Relaxed surfaces of MgB2C2 (Pnnm)

Miller indices refer to the conventional cell with roughly a = 4.6 Å, b = 7.3 Å, c = 2.8 Å. A slab's termination, or an adsorbate's site, needn't be the most stable one. Unless it was free, the lattice is the bulk crystal's, which may come from another functional.

A (010) slab (16 B, 16 C and 8 Mg atoms), relaxed in r2SCAN:
40
Lattice="4.6167 0 0 0 5.5312 0 0 0 28.7274" pbc="T T F"
Mg 2.292 4.148 7.39
C 1.316 0.007 8.741
C 1.316 2.758 8.741
B 0.559 1.383 8.772
B 0.545 4.148 8.82
B 2.861 0.038 9.085
B 2.861 2.727 9.085
C 3.625 4.148 9.143
C 3.649 1.383 9.207
Mg 4.608 0.009 10.758
Mg 4.608 2.757 10.758
C 0.983 4.148 12.339
B 1.761 0.001 12.416
C 0.984 1.383 12.361
B 1.761 2.765 12.416
B 4.07 1.383 12.711
B 4.069 4.148 12.699
C 3.292 -0.001 12.774
C 3.292 2.766 12.774
Mg 2.297 1.383 14.361
Mg 2.32 4.148 14.366
C 1.325 0.001 15.954
B 0.547 1.383 16.028
C 1.325 2.765 15.954
B 0.547 4.148 16.016
B 2.856 2.766 16.311
B 2.856 5.531 16.311
C 3.633 1.383 16.389
C 3.633 4.148 16.366
Mg 0.008 2.775 17.97
Mg 0.008 5.522 17.97
C 0.968 4.148 19.521
C 0.992 1.383 19.584
B 1.755 2.804 19.643
B 1.755 5.493 19.643
B 4.072 1.383 19.908
C 3.3 2.773 19.986
B 4.058 4.148 19.955
C 3.3 5.524 19.986
Mg 2.324 1.383 21.337

A (010) slab (8 B, 8 C and 4 Mg atoms), relaxed in r2SCAN with the first 10 atoms held:
20
Lattice="2.7656 0 0 0 4.6167 0 0 0 27.1389" pbc="T T F"
B 1.383 0.546 10.83
C 0 1.325 10.762
B 0 2.854 11.118
C 1.383 3.634 11.187
Mg 0 0 12.775
C 1.383 0.983 14.364
B 0 1.762 14.432
B 1.383 4.071 14.72
C 0 3.291 14.788
Mg 1.383 2.308 16.377
C 1.383 0.968 7.196
B 0 1.684 7.156
B 1.383 4.016 7.438
C 0 3.272 7.511
Mg 1.383 2.291 9.141
C 0 1.353 18.017
B 1.383 0.577 18.076
B 0 2.886 18.331
C 1.383 3.66 18.397
Mg 0 0.05 20.031
